Relaxed crystal structures

MgTeO4 (P2/c), relaxed in r2SCANh:
{"group": "P2/c", "cell": {"a": 4.674, "b": 5.581, "c": 5.017, "beta": 93.06}, "sites": [["Mg", "2e", 0, 0.1517, 0.25], ["Te", "2f", 0.5, 0.6656, 0.25], ["O", "4g", 0.2404, 0.1239, 0.5952], ["O", "4g", 0.2828, 0.3951, 0.0666]]}

MgTeO4 (P21/c), relaxed in r2SCANh:
{"group": "P2_1/c", "cell": {"a": 6.147, "b": 4.658, "c": 5.533, "beta": 123.42}, "sites": [["Mg", "2a", 0, 0, 0], ["Te", "2b", 0.5, 0, 0], ["O", "4e", 0.1791, 0.3221, 0.3118], ["O", "4e", 0.6444, 0.2809, 0.3164]]}
